Relaxed structures from a DFT study of the fcc Cu(111) / 7.5 O atoms per nm² / fcc Cu(111) junction

They can include metastable forms and reference structures, such as a clean host or a free molecule. Learned potentials proposed many of the starting structures, and made any amorphous part.

The stack (Cu120O5), relaxed in r2SCAN under constraints:
125
Lattice="8.7589 0 0 -4.3794 7.5854 0 0 0 33" pbc="T T F"
Cu 2.92 0 6.5
Cu 7.299 0 6.5
Cu 0.73 1.264 6.5
Cu 5.109 1.264 6.5
Cu -1.46 2.528 6.5
Cu 2.92 2.528 6.5
Cu 0.73 3.793 6.5
Cu 5.109 3.793 6.5
Cu -1.46 5.057 6.5
Cu 2.92 5.057 6.5
Cu -3.65 6.321 6.5
Cu 0.73 6.321 6.5
Cu 1.46 0 8.564
Cu 5.839 0 8.564
Cu -0.73 1.264 8.564
Cu 3.65 1.264 8.564
Cu 1.46 2.528 8.564
Cu 5.839 2.528 8.564
Cu -0.73 3.793 8.564
Cu 3.65 3.793 8.564
Cu -2.92 5.057 8.564
Cu 1.46 5.057 8.564
Cu -0.73 6.321 8.564
Cu 3.65 6.321 8.564
Cu 0.015 -0.001 10.631
Cu 2.203 1.271 10.611
Cu 6.585 1.26 10.602
Cu 0.019 2.538 10.615
Cu 4.388 2.53 10.597
Cu -2.189 3.794 10.613
Cu 2.195 3.807 10.647
Cu 0.006 5.052 10.632
Cu 4.376 5.066 10.649
Cu -2.194 6.317 10.615
Cu 2.202 6.315 10.633
Cu 0.01 7.578 10.601
Cu 5.13 1.256 12.637
Cu -1.436 2.535 12.64
Cu -1.453 7.579 12.642
Cu 0.767 1.281 12.67
Cu 2.943 2.549 12.673
Cu 0.754 3.808 12.735
Cu 5.105 3.798 12.676
Cu -1.469 5.048 12.676
Cu 0.751 6.307 12.679
Cu 5.107 6.321 12.737
Cu 2.944 7.573 12.677
Cu 2.922 5.079 12.78
Cu -0.655 1.257 14.638
Cu 3.646 1.254 14.623
Cu 5.865 2.532 14.625
Cu -0.631 3.806 14.734
Cu -0.738 6.263 14.651
Cu -2.962 7.522 14.73
Cu 1.522 7.499 14.68
Cu 1.44 2.594 14.775
Cu 3.623 3.865 14.804
Cu -2.949 5.125 14.787
Cu 1.488 5.039 14.955
Cu 3.665 6.299 14.956
O 6.756 1.205 16.032
O -0.036 7.425 16.039
O 1.994 1.22 16.073
O 4.352 2.564 16.073
O -2.055 3.909 16.056
Cu 0.748 3.788 17.213
Cu 2.915 5.045 17.156
Cu 5.085 6.293 17.213
Cu 0.78 6.214 17.337
Cu 2.96 7.474 17.349
Cu 2.863 2.568 17.439
Cu 5.084 3.849 17.436
Cu -1.507 7.517 17.441
Cu 0.662 1.237 17.478
Cu 5.116 1.235 17.475
Cu -1.399 2.522 17.451
Cu -1.429 5.087 17.462
Cu 1.475 5.012 19.349
Cu 1.444 2.51 19.441
Cu -0.707 3.759 19.438
Cu 3.644 3.773 19.429
Cu 5.839 5.045 19.437
Cu -0.712 6.302 19.444
Cu 3.656 6.271 19.354
Cu -2.926 7.531 19.439
Cu 1.463 7.545 19.441
Cu 3.642 1.245 19.47
Cu 8.008 1.223 19.452
Cu 5.832 2.51 19.472
Cu 2.186 1.234 21.5
Cu 6.572 1.232 21.511
Cu 0.003 2.496 21.506
Cu 4.38 2.506 21.518
Cu -2.178 3.771 21.502
Cu 2.192 3.768 21.48
Cu 0.02 5.028 21.48
Cu 4.385 5.033 21.48
Cu -2.178 6.292 21.505
Cu 2.203 6.28 21.466
Cu 4.381 7.544 21.482
Cu 0.009 7.557 21.509
Cu 0.745 1.236 23.551
Cu 5.124 1.236 23.551
Cu 2.935 2.5 23.551
Cu 7.314 2.5 23.551
Cu 0.745 3.764 23.551
Cu 5.124 3.764 23.551
Cu -1.445 5.028 23.551
Cu 2.935 5.028 23.551
Cu 0.745 6.293 23.551
Cu 5.124 6.293 23.551
Cu -1.445 7.557 23.551
Cu 2.935 7.557 23.551
Cu 3.665 1.236 25.616
Cu 8.044 1.236 25.616
Cu 1.475 2.5 25.616
Cu 5.854 2.5 25.616
Cu -0.715 3.764 25.616
Cu 3.665 3.764 25.616
Cu 1.475 5.028 25.616
Cu 5.854 5.028 25.616
Cu -0.715 6.293 25.616
Cu 3.665 6.293 25.616
Cu -2.905 7.557 25.616
Cu 1.475 7.557 25.616

The stack (Cu120O5), relaxed in r2SCAN under constraints:
125
Lattice="8.7589 0 0 -4.3794 7.5854 0 0 0 33" pbc="T T F"
Cu 2.92 0 6.5
Cu 7.299 0 6.5
Cu 0.73 1.264 6.5
Cu 5.109 1.264 6.5
Cu -1.46 2.528 6.5
Cu 2.92 2.528 6.5
Cu 0.73 3.793 6.5
Cu 5.109 3.793 6.5
Cu -1.46 5.057 6.5
Cu 2.92 5.057 6.5
Cu -3.65 6.321 6.5
Cu 0.73 6.321 6.5
Cu 1.46 0 8.564
Cu 5.839 0 8.564
Cu -0.73 1.264 8.564
Cu 3.65 1.264 8.564
Cu 1.46 2.528 8.564
Cu 5.839 2.528 8.564
Cu -0.73 3.793 8.564
Cu 3.65 3.793 8.564
Cu -2.92 5.057 8.564
Cu 1.46 5.057 8.564
Cu -0.73 6.321 8.564
Cu 3.65 6.321 8.564
Cu 4.388 0.007 10.612
Cu 2.199 1.26 10.605
Cu 6.585 1.277 10.613
Cu 0.002 2.522 10.629
Cu 4.388 2.543 10.608
Cu 2.187 3.795 10.61
Cu -0.002 5.054 10.632
Cu 4.392 5.056 10.61
Cu -2.17 6.31 10.63
Cu 2.196 6.323 10.602
Cu -4.363 7.577 10.623
Cu -2.173 3.796 10.672
Cu 7.319 0.013 12.645
Cu 5.127 1.296 12.646
Cu 2.933 5.059 12.646
Cu 0.748 1.251 12.684
Cu 2.921 2.534 12.651
Cu 0.717 3.78 12.684
Cu 5.127 3.806 12.709
Cu -3.606 6.294 12.684
Cu 0.727 6.322 12.655
Cu -1.438 7.576 12.679
Cu -1.432 2.533 12.754
Cu -1.44 5.051 12.791
Cu 5.899 0.007 14.612
Cu 3.662 1.275 14.641
Cu 1.419 5.095 14.641
Cu 3.65 6.285 14.629
Cu 1.399 2.55 14.703
Cu 3.687 3.862 14.685
Cu -2.894 7.508 14.706
Cu -0.759 1.331 14.791
Cu 5.929 2.552 14.772
Cu -0.746 6.243 14.844
Cu -2.887 5.059 14.933
Cu -0.743 3.799 14.979
O 2.099 1.249 16.079
O 4.473 2.612 16.067
O 2.169 4.057 16.102
O 0.213 7.5 16.053
O 4.089 7.489 16.087
Cu -1.495 2.61 17.228
Cu -1.513 5.092 17.173
Cu 0.602 3.865 17.319
Cu 5.097 6.312 17.336
Cu 0.619 1.373 17.445
Cu 5.118 3.908 17.376
Cu -1.525 7.568 17.448
Cu 7.203 0.068 17.544
Cu 5.128 1.316 17.482
Cu 2.885 2.582 17.512
Cu 2.9 5.157 17.535
Cu 0.682 6.313 17.515
Cu 5.799 2.59 19.448
Cu -0.784 3.864 19.366
Cu 5.796 5.13 19.392
Cu 1.396 0.069 19.463
Cu 5.784 0.058 19.516
Cu 3.592 1.31 19.505
Cu 7.967 1.367 19.474
Cu 1.402 2.599 19.475
Cu 3.626 3.841 19.505
Cu 1.4 5.104 19.5
Cu -0.809 6.365 19.471
Cu 3.612 6.377 19.509
Cu 4.329 0.052 21.547
Cu 8.71 0.074 21.53
Cu 2.137 1.329 21.549
Cu 6.524 1.331 21.545
Cu -0.052 2.607 21.524
Cu 4.343 2.584 21.547
Cu -2.23 3.863 21.482
Cu 2.149 3.852 21.542
Cu -0.055 5.113 21.524
Cu 4.348 5.119 21.541
Cu -2.247 6.383 21.524
Cu 2.144 6.379 21.555
Cu 2.882 0.064 23.59
Cu 7.261 0.064 23.59
Cu 0.692 1.328 23.59
Cu 5.072 1.328 23.59
Cu -1.497 2.593 23.59
Cu 2.882 2.593 23.59
Cu 0.692 3.857 23.59
Cu 5.072 3.857 23.59
Cu -1.497 5.121 23.59
Cu 2.882 5.121 23.59
Cu -3.687 6.385 23.59
Cu 0.692 6.385 23.59
Cu 1.422 0.064 25.655
Cu 5.802 0.064 25.655
Cu -0.767 1.328 25.655
Cu 3.612 1.328 25.655
Cu 1.422 2.593 25.655
Cu 5.802 2.593 25.655
Cu -0.767 3.857 25.655
Cu 3.612 3.857 25.655
Cu -2.957 5.121 25.655
Cu 1.422 5.121 25.655
Cu -0.767 6.385 25.655
Cu 3.612 6.385 25.655

The stack (Cu120O5), relaxed in r2SCAN under constraints:
125
Lattice="8.7589 0 0 -4.3794 7.5854 0 0 0 33" pbc="T T F"
Cu 2.92 0 6.5
Cu 7.299 0 6.5
Cu 0.73 1.264 6.5
Cu 5.109 1.264 6.5
Cu -1.46 2.528 6.5
Cu 2.92 2.528 6.5
Cu 0.73 3.793 6.5
Cu 5.109 3.793 6.5
Cu -1.46 5.057 6.5
Cu 2.92 5.057 6.5
Cu -3.65 6.321 6.5
Cu 0.73 6.321 6.5
Cu 1.46 0 8.564
Cu 5.839 0 8.564
Cu -0.73 1.264 8.564
Cu 3.65 1.264 8.564
Cu 1.46 2.528 8.564
Cu 5.839 2.528 8.564
Cu -0.73 3.793 8.564
Cu 3.65 3.793 8.564
Cu -2.92 5.057 8.564
Cu 1.46 5.057 8.564
Cu -0.73 6.321 8.564
Cu 3.65 6.321 8.564
Cu 8.756 0.003 10.617
Cu 2.199 1.26 10.613
Cu 6.582 1.259 10.632
Cu 0.016 2.536 10.626
Cu 4.39 2.518 10.615
Cu -2.176 3.794 10.596
Cu 2.204 3.795 10.608
Cu 0.016 5.064 10.634
Cu 4.382 5.057 10.616
Cu -2.188 6.319 10.617
Cu 0.011 7.573 10.625
Cu 2.194 6.326 10.667
Cu 5.13 3.789 12.642
Cu 5.129 1.232 12.681
Cu 0.736 1.265 12.675
Cu -1.437 2.53 12.664
Cu 2.935 2.523 12.665
Cu 0.777 3.818 12.688
Cu -1.442 5.061 12.665
Cu 2.926 5.06 12.71
Cu 5.098 6.328 12.671
Cu -1.444 7.573 12.673
Cu 7.307 0.006 12.757
Cu 0.752 6.325 12.768
Cu 5.906 2.51 14.647
Cu 3.701 1.19 14.686
Cu 1.479 2.594 14.691
Cu -0.725 3.845 14.661
Cu 3.604 3.787 14.676
Cu -2.891 5.01 14.652
Cu -2.962 7.574 14.682
Cu 7.982 1.205 14.79
Cu -0.627 6.31 14.777
Cu 3.603 6.385 14.814
Cu 1.464 5.076 14.935
Cu 1.476 7.557 14.961
O 4.543 2.468 16.041
O 2.143 1.276 16.066
O -0.196 2.602 16.075
O 4.331 5.055 16.073
O -2.083 6.197 16.085
Cu 0.73 6.297 17.173
Cu 2.873 7.546 17.202
Cu 0.723 3.842 17.328
Cu 2.808 5.042 17.323
Cu 0.65 1.192 17.44
Cu 5.135 1.153 17.362
Cu 7.218 2.478 17.485
Cu 2.876 2.55 17.451
Cu 5.129 3.764 17.49
Cu -1.446 4.99 17.483
Cu 5.056 6.34 17.452
Cu -1.408 7.557 17.456
Cu 7.991 1.189 19.447
Cu 1.417 5.025 19.373
Cu 3.611 6.293 19.423
Cu 1.428 7.541 19.37
Cu 3.628 1.24 19.464
Cu 1.42 2.503 19.455
Cu 5.803 2.49 19.475
Cu -0.76 3.755 19.471
Cu 3.597 3.779 19.466
Cu 5.813 5.022 19.492
Cu -0.734 6.3 19.455
Cu -2.95 7.554 19.469
Cu 2.165 1.233 21.521
Cu 6.541 1.219 21.502
Cu -0.03 2.484 21.506
Cu 4.352 2.502 21.52
Cu 2.153 3.766 21.516
Cu 6.545 3.756 21.54
Cu -0.018 5.023 21.503
Cu 4.35 5.029 21.519
Cu -2.207 6.291 21.521
Cu 2.157 6.286 21.467
Cu 4.353 7.544 21.526
Cu -0.016 7.556 21.511
Cu 0.714 1.229 23.57
Cu 5.093 1.229 23.57
Cu 2.903 2.494 23.57
Cu 7.283 2.494 23.57
Cu 0.714 3.758 23.57
Cu 5.093 3.758 23.57
Cu -1.476 5.022 23.57
Cu 2.903 5.022 23.57
Cu 0.714 6.286 23.57
Cu 5.093 6.286 23.57
Cu -1.476 7.551 23.57
Cu 2.903 7.551 23.57
Cu 3.633 1.229 25.635
Cu 8.013 1.229 25.635
Cu 1.443 2.494 25.635
Cu 5.823 2.494 25.635
Cu -0.746 3.758 25.635
Cu 3.633 3.758 25.635
Cu 1.443 5.022 25.635
Cu 5.823 5.022 25.635
Cu -0.746 6.286 25.635
Cu 3.633 6.286 25.635
Cu -2.936 7.551 25.635
Cu 1.443 7.551 25.635

The stack (Cu120O5), relaxed in r2SCAN under constraints:
125
Lattice="8.7589 0 0 -4.3794 7.5854 0 0 0 33" pbc="T T F"
Cu 2.92 0 6.5
Cu 7.299 0 6.5
Cu 0.73 1.264 6.5
Cu 5.109 1.264 6.5
Cu -1.46 2.528 6.5
Cu 2.92 2.528 6.5
Cu 0.73 3.793 6.5
Cu 5.109 3.793 6.5
Cu -1.46 5.057 6.5
Cu 2.92 5.057 6.5
Cu -3.65 6.321 6.5
Cu 0.73 6.321 6.5
Cu 1.46 0 8.564
Cu 5.839 0 8.564
Cu -0.73 1.264 8.564
Cu 3.65 1.264 8.564
Cu 1.46 2.528 8.564
Cu 5.839 2.528 8.564
Cu -0.73 3.793 8.564
Cu 3.65 3.793 8.564
Cu -2.92 5.057 8.564
Cu 1.46 5.057 8.564
Cu -0.73 6.321 8.564
Cu 3.65 6.321 8.564
Cu 0.006 0 10.614
Cu 2.203 1.262 10.609
Cu 6.589 1.261 10.626
Cu 0.016 2.532 10.617
Cu 4.393 2.527 10.609
Cu -2.175 3.798 10.614
Cu 2.204 3.793 10.616
Cu 0.011 5.06 10.632
Cu 4.388 5.056 10.619
Cu -2.177 6.315 10.626
Cu 2.2 6.324 10.632
Cu 0.018 7.577 10.627
Cu 0.752 1.268 12.665
Cu 5.136 1.256 12.665
Cu -1.43 2.542 12.667
Cu 2.945 2.526 12.677
Cu 0.756 3.801 12.681
Cu 5.13 3.796 12.666
Cu -1.432 5.06 12.718
Cu 2.934 5.058 12.682
Cu -3.641 6.323 12.667
Cu 0.755 6.317 12.735
Cu -1.43 7.578 12.664
Cu 2.938 7.582 12.716
Cu 1.462 0.001 14.661
Cu 8.044 1.22 14.712
Cu 3.671 1.266 14.687
Cu 1.481 2.507 14.696
Cu 5.871 2.547 14.661
Cu 3.69 3.781 14.699
Cu -2.854 5.042 14.715
Cu -0.743 3.83 14.765
Cu 1.452 5.109 14.795
Cu -0.69 6.284 14.804
Cu 3.658 6.372 14.766
Cu 1.507 7.552 14.802
O 5.233 1.389 16.132
O -0.178 2.469 16.137
O 2.206 3.778 16.134
O 4.537 5.18 16.131
O -1.594 7.572 16.135
Cu -0.753 3.826 17.504
Cu 1.444 5.105 17.472
Cu -0.699 6.279 17.464
Cu 3.65 6.367 17.499
Cu 1.497 7.547 17.464
Cu 8.035 1.215 17.554
Cu 3.663 1.262 17.581
Cu 1.473 2.503 17.57
Cu 5.862 2.542 17.608
Cu 3.682 3.777 17.57
Cu -2.863 5.037 17.554
Cu -2.926 7.582 17.604
Cu 0.744 6.311 19.533
Cu 5.125 1.249 19.603
Cu 0.741 1.262 19.601
Cu -1.44 2.536 19.601
Cu 2.934 2.52 19.59
Cu 0.746 3.795 19.587
Cu 5.119 3.79 19.602
Cu -1.442 5.054 19.551
Cu 2.923 5.053 19.585
Cu 5.107 6.317 19.599
Cu -1.441 7.572 19.603
Cu 2.928 7.576 19.55
Cu 6.577 1.254 21.642
Cu 4.376 5.049 21.648
Cu -0.001 5.053 21.636
Cu -2.189 6.307 21.641
Cu 2.188 6.316 21.636
Cu 0.006 7.57 21.641
Cu 2.191 1.255 21.658
Cu 0.005 2.524 21.65
Cu 4.381 2.519 21.658
Cu -2.187 3.79 21.654
Cu 2.192 3.785 21.651
Cu 4.374 7.579 21.653
Cu 3.636 1.255 23.703
Cu 8.016 1.255 23.703
Cu 1.446 2.52 23.703
Cu 5.826 2.52 23.703
Cu -0.743 3.784 23.703
Cu 3.636 3.784 23.703
Cu 1.446 5.048 23.703
Cu 5.826 5.048 23.703
Cu -0.743 6.312 23.703
Cu 3.636 6.312 23.703
Cu -2.933 7.577 23.703
Cu 1.446 7.577 23.703
Cu 0.716 1.255 25.768
Cu 5.096 1.255 25.768
Cu 2.906 2.52 25.768
Cu 7.286 2.52 25.768
Cu 0.716 3.784 25.768
Cu 5.096 3.784 25.768
Cu -1.473 5.048 25.768
Cu 2.906 5.048 25.768
Cu 0.716 6.312 25.768
Cu 5.096 6.312 25.768
Cu -1.473 7.577 25.768
Cu 2.906 7.577 25.768

The stack (Cu120O5), relaxed in r2SCAN under constraints:
125
Lattice="8.7589 0 0 -4.3794 7.5854 0 0 0 33" pbc="T T F"
Cu 2.92 0 6.5
Cu 7.299 0 6.5
Cu 0.73 1.264 6.5
Cu 5.109 1.264 6.5
Cu -1.46 2.528 6.5
Cu 2.92 2.528 6.5
Cu 0.73 3.793 6.5
Cu 5.109 3.793 6.5
Cu -1.46 5.057 6.5
Cu 2.92 5.057 6.5
Cu -3.65 6.321 6.5
Cu 0.73 6.321 6.5
Cu 1.46 0 8.564
Cu 5.839 0 8.564
Cu -0.73 1.264 8.564
Cu 3.65 1.264 8.564
Cu 1.46 2.528 8.564
Cu 5.839 2.528 8.564
Cu -0.73 3.793 8.564
Cu 3.65 3.793 8.564
Cu -2.92 5.057 8.564
Cu 1.46 5.057 8.564
Cu -0.73 6.321 8.564
Cu 3.65 6.321 8.564
Cu 4.376 -0.001 10.611
Cu 2.209 1.26 10.618
Cu 6.575 1.268 10.59
Cu 0.013 2.517 10.618
Cu 4.383 2.547 10.613
Cu -2.182 3.805 10.632
Cu 2.194 3.79 10.621
Cu -0.008 5.043 10.619
Cu 4.39 5.072 10.62
Cu 2.189 6.319 10.603
Cu -4.359 7.579 10.628
Cu -2.176 6.317 10.675
Cu 5.106 1.283 12.625
Cu 0.706 6.304 12.644
Cu 2.931 7.581 12.624
Cu 2.93 0 12.741
Cu 0.781 1.247 12.691
Cu -1.448 2.538 12.654
Cu 2.929 2.532 12.69
Cu 0.728 3.772 12.677
Cu 5.124 3.831 12.683
Cu 2.938 5.071 12.661
Cu -1.451 5.05 12.783
Cu -3.617 6.32 12.753
Cu 5.8 0.001 14.57
Cu -0.72 1.268 14.603
Cu 1.431 5.076 14.642
Cu 3.607 1.256 14.738
Cu 5.879 2.569 14.65
Cu 3.702 3.864 14.69
Cu 1.492 2.476 14.751
Cu -0.771 3.835 14.824
Cu 3.75 6.27 14.757
Cu -0.75 6.257 14.851
Cu -2.89 7.562 14.943
Cu -2.884 5.088 14.995
O 2.872 7.556 15.831
O -0.101 2.493 16.134
O 4.52 2.551 16.075
O 2.195 4.02 16.102
O 0.11 7.49 16.16
Cu -1.482 5.114 17.25
Cu -3.628 6.351 17.234
Cu 2.839 0.029 17.291
Cu 0.772 1.252 17.404
Cu 5.162 3.904 17.373
Cu 5.173 1.297 17.543
Cu 2.909 2.54 17.463
Cu -1.481 2.603 17.539
Cu 0.694 3.905 17.489
Cu 2.98 5.148 17.519
Cu 0.735 6.325 17.578
Cu 7.333 0.042 17.681
Cu 1.449 0.043 19.415
Cu -2.923 5.103 19.414
Cu 3.622 1.291 19.498
Cu 1.461 2.576 19.504
Cu 5.838 2.582 19.519
Cu 3.664 3.819 19.513
Cu -0.73 3.888 19.503
Cu 1.467 5.106 19.542
Cu -0.761 6.369 19.495
Cu 5.834 0.058 19.594
Cu -0.714 1.34 19.575
Cu 3.682 6.341 19.554
Cu -2.203 6.369 21.529
Cu 0.015 0.048 21.575
Cu 4.367 0.045 21.584
Cu 2.182 1.305 21.569
Cu 6.575 1.323 21.611
Cu 0.009 2.599 21.579
Cu 4.382 2.565 21.575
Cu 2.2 3.839 21.58
Cu -2.186 3.851 21.559
Cu 0.002 5.118 21.587
Cu 4.396 5.09 21.575
Cu 2.201 6.366 21.601
Cu 2.931 0.05 23.633
Cu 7.31 0.05 23.633
Cu 0.741 1.315 23.633
Cu 5.12 1.315 23.633
Cu -1.449 2.579 23.633
Cu 2.931 2.579 23.633
Cu 0.741 3.843 23.633
Cu 5.12 3.843 23.633
Cu -1.449 5.107 23.633
Cu 2.931 5.107 23.633
Cu -3.639 6.372 23.633
Cu 0.741 6.372 23.633
Cu 1.471 0.05 25.697
Cu 5.85 0.05 25.697
Cu -0.719 1.315 25.697
Cu 3.66 1.315 25.697
Cu 1.471 2.579 25.697
Cu 5.85 2.579 25.697
Cu -0.719 3.843 25.697
Cu 3.66 3.843 25.697
Cu -2.909 5.107 25.697
Cu 1.471 5.107 25.697
Cu -0.719 6.372 25.697
Cu 3.66 6.372 25.697

The stack (Cu120O5), relaxed in r2SCAN under constraints:
125
Lattice="8.7589 0 0 -4.3794 7.5854 0 0 0 33" pbc="T T F"
Cu 2.92 0 6.5
Cu 7.299 0 6.5
Cu 0.73 1.264 6.5
Cu 5.109 1.264 6.5
Cu -1.46 2.528 6.5
Cu 2.92 2.528 6.5
Cu 0.73 3.793 6.5
Cu 5.109 3.793 6.5
Cu -1.46 5.057 6.5
Cu 2.92 5.057 6.5
Cu -3.65 6.321 6.5
Cu 0.73 6.321 6.5
Cu 1.46 0 8.564
Cu 5.839 0 8.564
Cu -0.73 1.264 8.564
Cu 3.65 1.264 8.564
Cu 1.46 2.528 8.564
Cu 5.839 2.528 8.564
Cu -0.73 3.793 8.564
Cu 3.65 3.793 8.564
Cu -2.92 5.057 8.564
Cu 1.46 5.057 8.564
Cu -0.73 6.321 8.564
Cu 3.65 6.321 8.564
Cu 4.398 0.008 10.631
Cu 8.754 0.002 10.615
Cu 2.194 1.268 10.612
Cu 0 2.536 10.607
Cu 4.396 2.514 10.63
Cu -2.18 3.789 10.609
Cu 2.206 3.792 10.605
Cu 4.393 5.047 10.625
Cu 0.015 5.069 10.607
Cu -2.18 6.327 10.601
Cu 2.211 6.323 10.631
Cu 6.573 1.258 10.673
Cu 0.72 1.279 12.65
Cu 0.753 3.81 12.649
Cu -1.439 5.062 12.64
Cu -3.646 6.328 12.648
Cu 2.945 0.016 12.655
Cu -1.454 2.53 12.707
Cu 2.944 2.521 12.677
Cu 5.138 3.754 12.68
Cu 2.949 5.051 12.69
Cu 0.774 6.341 12.684
Cu 5.131 1.257 12.788
Cu 2.929 7.575 12.763
Cu 1.465 2.537 14.64
Cu -2.856 5.051 14.614
Cu -0.715 6.393 14.641
Cu -2.931 7.548 14.622
Cu 3.729 3.746 14.704
Cu -0.781 3.803 14.674
Cu 1.494 5.137 14.705
Cu 7.99 1.21 14.779
Cu 3.749 1.255 14.834
Cu 3.632 6.391 14.818
Cu 5.844 2.509 14.928
Cu 5.863 0.027 14.982
O 2.186 1.062 16.054
O -0.115 2.506 16.085
O 2.256 3.867 16.073
O -0.224 5.205 16.097
O 4.637 5.214 16.073
Cu 7.249 0.058 17.222
Cu 5.106 1.317 17.178
Cu 0.731 6.46 17.313
Cu 2.962 2.565 17.443
Cu 7.192 2.565 17.383
Cu 5.123 3.783 17.358
Cu 2.881 5.193 17.443
Cu 2.944 0.02 17.507
Cu 0.671 1.256 17.467
Cu 0.7 3.844 17.507
Cu -1.536 5.111 17.534
Cu -3.663 6.419 17.521
Cu 5.81 0.064 19.372
Cu 5.803 2.583 19.406
Cu 1.428 0.059 19.506
Cu 3.645 1.337 19.468
Cu 7.996 1.311 19.452
Cu 1.443 2.586 19.5
Cu -0.756 3.829 19.507
Cu 3.621 3.858 19.469
Cu 1.429 5.125 19.473
Cu 5.811 5.103 19.509
Cu -0.741 6.387 19.499
Cu 3.596 6.4 19.471
Cu 2.887 0.066 21.548
Cu 7.254 0.067 21.525
Cu 0.692 1.326 21.546
Cu 5.088 1.321 21.513
Cu 2.892 2.582 21.542
Cu 7.253 2.58 21.531
Cu 5.075 3.843 21.536
Cu 0.697 3.86 21.544
Cu 2.893 5.12 21.534
Cu 0.705 6.39 21.533
Cu 5.068 6.379 21.55
Cu -1.489 5.119 21.553
Cu 4.338 0.061 23.593
Cu 8.718 0.061 23.593
Cu 2.148 1.325 23.593
Cu 6.528 1.325 23.593
Cu -0.041 2.59 23.593
Cu 4.338 2.59 23.593
Cu 2.148 3.854 23.593
Cu 6.528 3.854 23.593
Cu -0.041 5.118 23.593
Cu 4.338 5.118 23.593
Cu -2.231 6.382 23.593
Cu 2.148 6.382 23.593
Cu 1.418 0.061 25.657
Cu 5.798 0.061 25.657
Cu 3.608 1.325 25.657
Cu 7.988 1.325 25.657
Cu 1.418 2.59 25.657
Cu 5.798 2.59 25.657
Cu -0.771 3.854 25.657
Cu 3.608 3.854 25.657
Cu 1.418 5.118 25.657
Cu 5.798 5.118 25.657
Cu -0.771 6.382 25.657
Cu 3.608 6.382 25.657

The stack (Cu120O5), relaxed in r2SCAN under constraints:
125
Lattice="8.7589 0 0 -4.3794 7.5854 0 0 0 33" pbc="T T F"
Cu 2.92 0 6.5
Cu 7.299 0 6.5
Cu 0.73 1.264 6.5
Cu 5.109 1.264 6.5
Cu -1.46 2.528 6.5
Cu 2.92 2.528 6.5
Cu 0.73 3.793 6.5
Cu 5.109 3.793 6.5
Cu -1.46 5.057 6.5
Cu 2.92 5.057 6.5
Cu -3.65 6.321 6.5
Cu 0.73 6.321 6.5
Cu 1.46 0 8.564
Cu 5.839 0 8.564
Cu -0.73 1.264 8.564
Cu 3.65 1.264 8.564
Cu 1.46 2.528 8.564
Cu 5.839 2.528 8.564
Cu -0.73 3.793 8.564
Cu 3.65 3.793 8.564
Cu -2.92 5.057 8.564
Cu 1.46 5.057 8.564
Cu -0.73 6.321 8.564
Cu 3.65 6.321 8.564
Cu 4.391 0.002 10.62
Cu 2.196 1.261 10.606
Cu 6.583 1.262 10.622
Cu 0.01 2.53 10.63
Cu 4.394 2.523 10.628
Cu -2.174 3.791 10.618
Cu 2.198 3.795 10.609
Cu 0.01 5.065 10.61
Cu 4.389 5.053 10.608
Cu -2.185 6.321 10.633
Cu -4.375 7.58 10.622
Cu 2.199 6.325 10.655
Cu 2.939 0.007 12.677
Cu 7.32 0.012 12.729
Cu 0.741 1.25 12.672
Cu 5.146 1.255 12.701
Cu -1.436 2.523 12.696
Cu 2.935 2.524 12.655
Cu 0.743 3.812 12.669
Cu 5.137 3.788 12.677
Cu 2.947 5.048 12.686
Cu -1.438 5.058 12.686
Cu 0.734 6.333 12.706
Cu 5.111 6.307 12.691
Cu 1.531 2.528 14.647
Cu 1.442 0.04 14.694
Cu 3.652 1.219 14.704
Cu 5.885 2.464 14.73
Cu -0.681 3.844 14.722
Cu 3.637 3.818 14.709
Cu 1.45 5.021 14.705
Cu 5.795 5.053 14.716
Cu 5.837 0.034 14.811
Cu 8.039 1.217 14.816
Cu -0.677 6.34 14.761
Cu 3.703 6.317 14.765
O 0.22 2.5 16.1
O 4.159 2.499 16.124
O 6.569 3.778 16.112
O 2.188 6.221 16.112
O -2.189 6.478 16.112
Cu 7.3 0.033 17.413
Cu 5.098 1.215 17.409
Cu 2.936 0.038 17.531
Cu 0.727 1.217 17.519
Cu 7.253 2.463 17.494
Cu 0.741 3.817 17.516
Cu 5.059 3.843 17.502
Cu 2.929 5.019 17.518
Cu -1.416 5.052 17.509
Cu 0.676 6.316 17.461
Cu 5.056 6.339 17.461
Cu 2.848 2.526 17.577
Cu 1.439 0.005 19.547
Cu 5.817 0.01 19.496
Cu 7.991 1.253 19.523
Cu 5.814 2.521 19.528
Cu -0.758 3.786 19.548
Cu 1.432 5.046 19.539
Cu 5.816 5.056 19.538
Cu -0.733 6.305 19.534
Cu 3.644 6.331 19.518
Cu 3.638 1.248 19.553
Cu 1.444 2.522 19.57
Cu 3.635 3.81 19.555
Cu 8.746 -0.001 21.604
Cu 2.182 1.258 21.619
Cu 6.554 1.259 21.602
Cu -0.016 2.521 21.596
Cu 4.368 2.527 21.595
Cu 2.18 3.793 21.615
Cu 6.552 3.789 21.606
Cu -0.011 5.051 21.616
Cu 4.368 5.062 21.614
Cu -2.196 6.318 21.591
Cu 2.18 6.323 21.569
Cu -0.006 7.577 21.603
Cu 0.728 1.261 23.66
Cu 5.108 1.261 23.66
Cu 2.918 2.525 23.66
Cu 7.297 2.525 23.66
Cu 0.728 3.789 23.66
Cu 5.108 3.789 23.66
Cu -1.461 5.054 23.66
Cu 2.918 5.054 23.66
Cu 0.728 6.318 23.66
Cu 5.108 6.318 23.66
Cu -1.461 7.582 23.66
Cu 2.918 7.582 23.66
Cu 3.648 1.261 25.724
Cu 8.027 1.261 25.724
Cu 1.458 2.525 25.724
Cu 5.838 2.525 25.724
Cu -0.732 3.789 25.724
Cu 3.648 3.789 25.724
Cu 1.458 5.054 25.724
Cu 5.838 5.054 25.724
Cu -0.732 6.318 25.724
Cu 3.648 6.318 25.724
Cu -2.921 7.582 25.724
Cu 1.458 7.582 25.724
